Relaxed structures: Pm-3m NdCd(111) on P-3m1 SrMg2N2(0001)

4 cells of NdCd(111) on 9 of SrMg2N2(0001), with [1-10] along [11-20]; the film is strained by +0.0% and +0.0% in the plane and +0.2% along its normal. The learned potential PET-MAD placed the film on the substrate, for up to three pairs of terminations. DFT then relaxed up to 6 Å on each side of the interface, with the rest of the substrate held and the rest of the film rigid, and the same atoms of each slab alone.

The interface (24 Cd, 54 Mg, 54 N, 24 Nd and 27 Sr atoms), relaxed in r2SCAN+rVV10:
183
Lattice="10.808 0 0 -5.404 9.36 0 0 0 44.8" pbc="T T F"
Mg 1.801 1.041 6.567
Mg 5.403 1.041 6.567
Mg 9.006 1.041 6.567
Mg -0.001 4.161 6.567
Mg 3.602 4.161 6.567
Mg 7.205 4.161 6.567
Mg -1.802 7.281 6.567
Mg 1.801 7.281 6.567
Mg 5.403 7.281 6.567
N 0 2.079 7.152
N 3.602 2.079 7.152
N 7.205 2.079 7.152
N -1.802 5.199 7.152
N 1.801 5.199 7.152
N 5.404 5.199 7.152
N -3.603 8.319 7.152
N 0 8.319 7.152
N 3.602 8.319 7.152
Sr 0.009 0.006 8.921
Sr 3.612 0.006 8.921
Sr 7.214 0.006 8.921
Sr -1.792 3.126 8.921
Sr 1.81 3.126 8.921
Sr 5.413 3.126 8.921
Sr -3.594 6.246 8.921
Sr 0.009 6.246 8.921
Sr 3.612 6.246 8.921
N 1.803 1.04 10.712
N 5.406 1.04 10.712
N 9.009 1.04 10.712
N 0.002 4.16 10.712
N 3.605 4.16 10.712
N 7.207 4.16 10.712
N -1.799 7.28 10.712
N 1.803 7.28 10.712
N 5.406 7.28 10.712
Mg 0 2.08 11.262
Mg 3.603 2.08 11.262
Mg 7.205 2.08 11.262
Mg -1.801 5.2 11.262
Mg 1.801 5.2 11.262
Mg 5.404 5.2 11.262
Mg -3.603 8.32 11.262
Mg 0 8.32 11.262
Mg 3.603 8.32 11.262
Mg 1.801 1.04 12.916
Mg 5.404 1.04 12.916
Mg 9.007 1.04 12.916
Mg 0 4.16 12.916
Mg 3.603 4.16 12.916
Mg 7.205 4.16 12.916
Mg -1.801 7.28 12.916
Mg 1.801 7.28 12.916
Mg 5.404 7.28 12.916
N 0 2.08 13.477
N 3.603 2.08 13.477
N 7.205 2.08 13.477
N -1.801 5.2 13.477
N 1.801 5.2 13.477
N 5.404 5.2 13.477
N -3.603 8.32 13.477
N 0 8.32 13.477
N 3.603 8.32 13.477
Sr 0 0 15.256
Sr 3.603 0 15.256
Sr 7.205 0 15.256
Sr -1.801 3.12 15.256
Sr 1.801 3.12 15.256
Sr 5.404 3.12 15.256
Sr -3.603 6.24 15.256
Sr 0 6.24 15.256
Sr 3.603 6.24 15.256
N 1.801 1.04 17.034
N 5.404 1.04 17.034
N 9.007 1.04 17.034
N 0 4.16 17.034
N 3.603 4.16 17.034
N 7.205 4.16 17.034
N -1.801 7.28 17.034
N 1.801 7.28 17.034
N 5.404 7.28 17.034
Mg 0 2.08 17.596
Mg 3.603 2.08 17.596
Mg 7.205 2.08 17.596
Mg -1.801 5.2 17.596
Mg 1.801 5.2 17.596
Mg 5.404 5.2 17.596
Mg -3.603 8.32 17.596
Mg 0 8.32 17.596
Mg 3.603 8.32 17.596
Mg 8.98 1.034 19.239
Mg 1.808 1.06 19.236
Mg 5.422 7.26 19.239
Mg 5.408 1.019 19.259
Mg 0.025 4.156 19.278
Mg 3.586 4.17 19.256
Mg 7.219 4.174 19.259
Mg -1.823 7.257 19.282
Mg 1.793 7.308 19.28
N 0.008 2.098 19.768
N 3.608 2.084 19.81
N 7.198 2.084 19.812
N 5.404 5.192 19.812
N -3.593 8.307 19.767
N 3.586 8.317 19.766
N -1.78 5.206 19.878
N 1.784 5.216 19.878
N -0.007 8.297 19.88
Sr 5.398 9.359 21.38
Sr 5.399 3.119 21.509
Sr -1.768 3.091 21.554
Sr 3.611 6.29 21.562
Sr -1.85 9.346 21.557
Sr 7.166 0.168 21.74
Sr 1.956 3.067 21.702
Sr 7.074 6.123 21.743
Sr 0.004 6.245 21.673
N 1.734 0.902 23.037
N 9.164 1.061 23.047
N 5.305 7.416 23.057
N 5.097 1.121 23.331
N 7.302 3.869 23.332
N 3.822 4.388 23.315
N 0.075 4.038 23.842
N -1.961 7.275 23.844
N 1.85 7.42 23.836
Mg 0.129 1.767 23.913
Mg -3.944 8.382 23.916
Mg 3.813 8.602 23.934
Mg -1.994 5.052 24.176
Mg 2.039 5.075 24.169
Mg -0.05 8.584 24.176
Mg 3.148 1.243 24.433
Mg 8.195 2.148 24.437
Mg 4.852 6.026 24.444
Nd 5.416 3.128 24.621
Nd 0.067 3.793 26.191
Nd -2.155 7.419 26.192
Nd 2.061 7.485 26.178
Cd -0.003 0.005 26.628
Cd 5.307 0.416 27.01
Cd 7.781 4.412 27.019
Cd 3.121 4.519 26.956
Nd 8.271 1.422 28.053
Nd 2.49 1.49 28.059
Nd 5.407 6.451 28.072
Cd 5.397 3.116 28.542
Nd -0.085 6.267 28.533
Cd -0.067 3.123 29.453
Cd 2.686 7.771 29.455
Cd -2.737 7.853 29.458
Nd 5.389 0.175 30.336
Nd 2.809 4.595 30.304
Nd 7.928 4.608 30.342
Nd 10.762 0.015 30.489
Cd 2.665 1.569 31.488
Cd 8.069 1.569 31.488
Cd -0.037 6.249 31.488
Cd 5.367 6.249 31.488
Nd -0.037 3.129 32.594
Nd 5.367 3.129 32.594
Nd -2.739 7.809 32.594
Nd 2.665 7.809 32.594
Cd 5.366 0.011 33.828
Cd 10.77 0.011 33.828
Cd 2.664 4.691 33.828
Cd 8.068 4.691 33.828
Nd 2.66 1.566 34.847
Nd 8.064 1.566 34.847
Nd -0.042 6.246 34.847
Nd 5.362 6.246 34.847
Cd -0.046 3.12 36.246
Cd 5.358 3.12 36.246
Cd -2.748 7.8 36.246
Cd 2.656 7.8 36.246
Nd 2.658 4.678 37.193
Nd 8.062 4.678 37.193
Nd -0.044 9.358 37.193
Nd 5.36 9.358 37.193
Cd 2.661 1.559 38.023
Cd 8.065 1.559 38.023
Cd -0.041 6.239 38.023
Cd 5.363 6.239 38.023

The strained slab of Pm-3m NdCd(111) alone (24 Cd and 24 Nd atoms), relaxed in r2SCAN+rVV10:
48
Lattice="10.808 0 0 -5.404 9.36 0 0 0 25.6" pbc="T T F"
Nd 0.022 3.143 7.038
Nd 5.464 3.109 7.026
Nd -2.623 7.766 7.04
Nd 2.715 7.802 7.035
Cd -5.346 9.348 7.858
Cd 5.434 0.018 7.983
Cd -2.681 4.664 7.999
Cd 2.755 4.676 7.954
Nd 2.744 1.539 9.095
Nd 8.241 1.495 9.128
Nd 0.107 6.206 9.104
Nd 5.463 6.249 9.105
Cd 0.1 3.107 10.225
Cd 5.513 3.077 10.185
Cd 2.788 7.746 10.227
Cd -2.586 7.763 10.209
Nd -2.617 4.648 11.322
Nd 2.816 4.631 11.327
Nd -5.3 9.325 11.321
Nd 0.094 9.336 11.318
Cd 2.794 1.529 12.352
Cd 8.198 1.529 12.352
Cd 0.092 6.209 12.352
Cd 5.496 6.209 12.352
Nd 0.092 3.089 13.457
Nd 5.496 3.089 13.457
Nd -2.61 7.769 13.457
Nd 2.794 7.769 13.457
Cd -2.611 4.651 14.692
Cd 2.793 4.651 14.692
Cd -5.313 9.331 14.692
Cd 0.091 9.331 14.692
Nd 2.789 1.526 15.711
Nd 8.193 1.526 15.711
Nd 0.087 6.206 15.711
Nd 5.491 6.206 15.711
Cd 0.083 3.08 17.11
Cd 5.487 3.08 17.11
Cd -2.619 7.76 17.11
Cd 2.785 7.76 17.11
Nd -2.616 4.638 18.057
Nd 2.787 4.638 18.057
Nd -5.319 9.319 18.057
Nd 0.085 9.319 18.057
Cd 2.79 1.519 18.887
Cd 8.194 1.519 18.887
Cd 0.088 6.199 18.887
Cd 5.492 6.199 18.887

The interface (24 Cd, 54 Mg, 54 N, 24 Nd and 27 Sr atoms), relaxed in r2SCAN+rVV10:
183
Lattice="10.808 0 0 -5.404 9.36 0 0 0 44.8" pbc="T T F"
Mg 1.801 1.041 6.659
Mg 5.403 1.041 6.659
Mg 9.006 1.041 6.659
Mg -0.001 4.161 6.659
Mg 3.602 4.161 6.659
Mg 7.205 4.161 6.659
Mg -1.802 7.281 6.659
Mg 1.801 7.281 6.659
Mg 5.403 7.281 6.659
N 0 2.079 7.243
N 3.602 2.079 7.243
N 7.205 2.079 7.243
N -1.802 5.199 7.243
N 1.801 5.199 7.243
N 5.404 5.199 7.243
N -3.603 8.319 7.243
N 0 8.319 7.243
N 3.602 8.319 7.243
Sr 0.009 0.006 9.012
Sr 3.612 0.006 9.012
Sr 7.214 0.006 9.012
Sr -1.792 3.126 9.012
Sr 1.81 3.126 9.012
Sr 5.413 3.126 9.012
Sr -3.594 6.246 9.012
Sr 0.009 6.246 9.012
Sr 3.612 6.246 9.012
N 1.803 1.04 10.803
N 5.406 1.04 10.803
N 9.009 1.04 10.803
N 0.002 4.16 10.803
N 3.605 4.16 10.803
N 7.207 4.16 10.803
N -1.799 7.28 10.803
N 1.803 7.28 10.803
N 5.406 7.28 10.803
Mg 0 2.08 11.353
Mg 3.603 2.08 11.353
Mg 7.205 2.08 11.353
Mg -1.801 5.2 11.353
Mg 1.801 5.2 11.353
Mg 5.404 5.2 11.353
Mg -3.603 8.32 11.353
Mg 0 8.32 11.353
Mg 3.603 8.32 11.353
Mg 1.801 1.04 13.007
Mg 5.404 1.04 13.007
Mg 9.007 1.04 13.007
Mg 0 4.16 13.007
Mg 3.603 4.16 13.007
Mg 7.205 4.16 13.007
Mg -1.801 7.28 13.007
Mg 1.801 7.28 13.007
Mg 5.404 7.28 13.007
N 0 2.08 13.568
N 3.603 2.08 13.568
N 7.205 2.08 13.568
N -1.801 5.2 13.568
N 1.801 5.2 13.568
N 5.404 5.2 13.568
N -3.603 8.32 13.568
N 0 8.32 13.568
N 3.603 8.32 13.568
Sr 0 0 15.347
Sr 3.603 0 15.347
Sr 7.205 0 15.347
Sr -1.801 3.12 15.347
Sr 1.801 3.12 15.347
Sr 5.404 3.12 15.347
Sr -3.603 6.24 15.347
Sr 0 6.24 15.347
Sr 3.603 6.24 15.347
N 1.801 1.04 17.126
N 5.404 1.04 17.126
N 9.007 1.04 17.126
N 0 4.16 17.126
N 3.603 4.16 17.126
N 7.205 4.16 17.126
N -1.801 7.28 17.126
N 1.801 7.28 17.126
N 5.404 7.28 17.126
Mg 0 2.08 17.687
Mg 3.603 2.08 17.687
Mg 7.205 2.08 17.687
Mg -1.801 5.2 17.687
Mg 1.801 5.2 17.687
Mg 5.404 5.2 17.687
Mg -3.603 8.32 17.687
Mg 0 8.32 17.687
Mg 3.603 8.32 17.687
Mg 1.794 1.041 19.329
Mg 9.003 1.024 19.35
Mg 0.009 4.165 19.334
Mg 7.191 4.165 19.348
Mg -1.804 7.273 19.329
Mg 5.413 1.045 19.352
Mg 3.608 4.188 19.37
Mg 1.828 7.271 19.371
Mg 5.38 7.266 19.368
N 0.01 2.075 19.874
N 3.605 2.095 19.899
N 7.193 2.073 19.908
N -1.8 5.211 19.872
N 1.812 5.206 19.939
N -3.613 8.314 19.877
N 0.014 8.316 19.899
N 5.386 5.205 19.966
N 3.598 8.302 19.969
Sr -1.794 3.125 21.549
Sr 1.8 3.125 21.643
Sr 0.002 6.236 21.643
Sr -1.821 9.347 21.585
Sr 7.229 0.009 21.742
Sr 5.425 3.137 21.738
Sr 7.196 6.24 21.668
Sr 5.402 9.351 21.672
Sr 3.643 6.266 22.005
N -0.028 4.145 23.141
N 7.311 4.141 23.243
N 1.775 1.011 23.265
N 5.404 1.04 23.337
N 9.044 1.144 23.25
N -1.838 7.267 23.253
N 5.406 7.282 23.693
Mg -0.01 2.19 23.871
Mg -1.714 5.136 23.872
Mg 7.313 2.145 23.954
Mg 3.536 1.827 24.086
Mg -3.525 8.352 24.096
Mg -0.259 8.382 24.094
N 3.36 4.009 24.255
N 1.552 7.147 24.252
Mg 1.364 4.953 24.424
Mg 6.224 5.224 24.592
Mg 4.033 9.017 24.594
Cd 3.827 6.364 25.32
Cd 1.206 1.244 26.087
Cd 5.859 1.302 26.065
Cd -1.924 6.605 26.135
Nd 3.527 3.589 26.56
Nd 1.278 7.512 26.567
Nd -1.761 3.098 26.787
Nd 6.037 7.657 27.178
Cd -1.809 9.323 27.33
Cd 6.396 4.55 27.86
Cd 8.916 0.111 27.969
Cd 0.794 4.642 27.989
Nd 3.606 6.214 28.967
Nd 1.028 1.505 29.117
Nd 6.138 1.493 29.051
Nd -1.812 6.344 29.153
Cd 8.978 3.088 30.027
Cd 3.562 3.191 30.223
Cd 0.961 7.745 30.153
Cd 6.235 7.781 30.363
Nd 0.878 4.672 31.225
Nd 6.282 4.672 31.225
Nd -1.824 9.352 31.225
Nd 3.58 9.352 31.225
Cd 0.878 1.552 32.331
Cd 6.282 1.552 32.331
Cd -1.823 6.232 32.331
Cd 3.58 6.232 32.331
Nd 3.578 3.108 33.487
Nd 8.982 3.108 33.487
Nd 0.876 7.788 33.487
Nd 6.28 7.788 33.487
Cd 0.876 4.671 34.705
Cd 6.28 4.671 34.705
Cd -1.826 9.351 34.705
Cd 3.578 9.351 34.705
Nd 0.871 1.544 35.804
Nd 6.275 1.544 35.804
Nd -1.831 6.224 35.804
Nd 3.573 6.224 35.804
Cd 3.572 3.103 36.881
Cd 8.976 3.103 36.881
Cd 0.87 7.783 36.881
Cd 6.274 7.783 36.881
Nd 0.869 4.659 37.969
Nd 6.273 4.659 37.969
Nd -1.833 9.339 37.969
Nd 3.571 9.339 37.969

The strained slab of Pm-3m NdCd(111) alone (24 Cd and 24 Nd atoms), relaxed in r2SCAN+rVV10:
48
Lattice="10.808 0 0 -5.404 9.36 0 0 0 25.6" pbc="T T F"
Cd 0.915 1.575 6.903
Cd 6.319 1.575 6.903
Cd -1.787 6.255 6.903
Cd 3.617 6.255 6.903
Nd -1.792 3.138 7.811
Nd 3.612 3.138 7.811
Nd -4.494 7.818 7.811
Nd 0.91 7.818 7.811
Cd 3.612 0.018 8.691
Cd 9.016 0.018 8.691
Cd 0.91 4.698 8.691
Cd 6.314 4.698 8.691
Nd 0.925 1.57 9.99
Nd 6.329 1.57 9.99
Nd -1.777 6.25 9.99
Nd 3.627 6.25 9.99
Cd -1.779 3.13 11.08
Cd 3.625 3.13 11.08
Cd -4.481 7.809 11.08
Cd 0.923 7.809 11.08
Nd 3.624 0.009 12.137
Nd 9.028 0.009 12.137
Nd 0.922 4.689 12.137
Nd 6.326 4.689 12.137
Cd 0.922 1.57 13.242
Cd 6.326 1.57 13.242
Cd -1.78 6.25 13.242
Cd 3.624 6.25 13.242
Nd -1.783 3.126 14.399
Nd 3.621 3.126 14.399
Nd -4.485 7.806 14.399
Nd 0.919 7.806 14.399
Cd 3.621 0.008 15.617
Cd 9.025 0.008 15.617
Cd 0.919 4.688 15.617
Cd 6.323 4.688 15.617
Nd 0.914 1.562 16.715
Nd 6.318 1.562 16.715
Nd -1.788 6.242 16.715
Nd 3.616 6.242 16.715
Cd -1.789 3.12 17.793
Cd 3.615 3.12 17.793
Cd -4.49 7.8 17.793
Cd 0.913 7.8 17.793
Nd 0.912 4.676 18.881
Nd 6.316 4.676 18.881
Nd -1.79 9.356 18.881
Nd 3.614 9.356 18.881
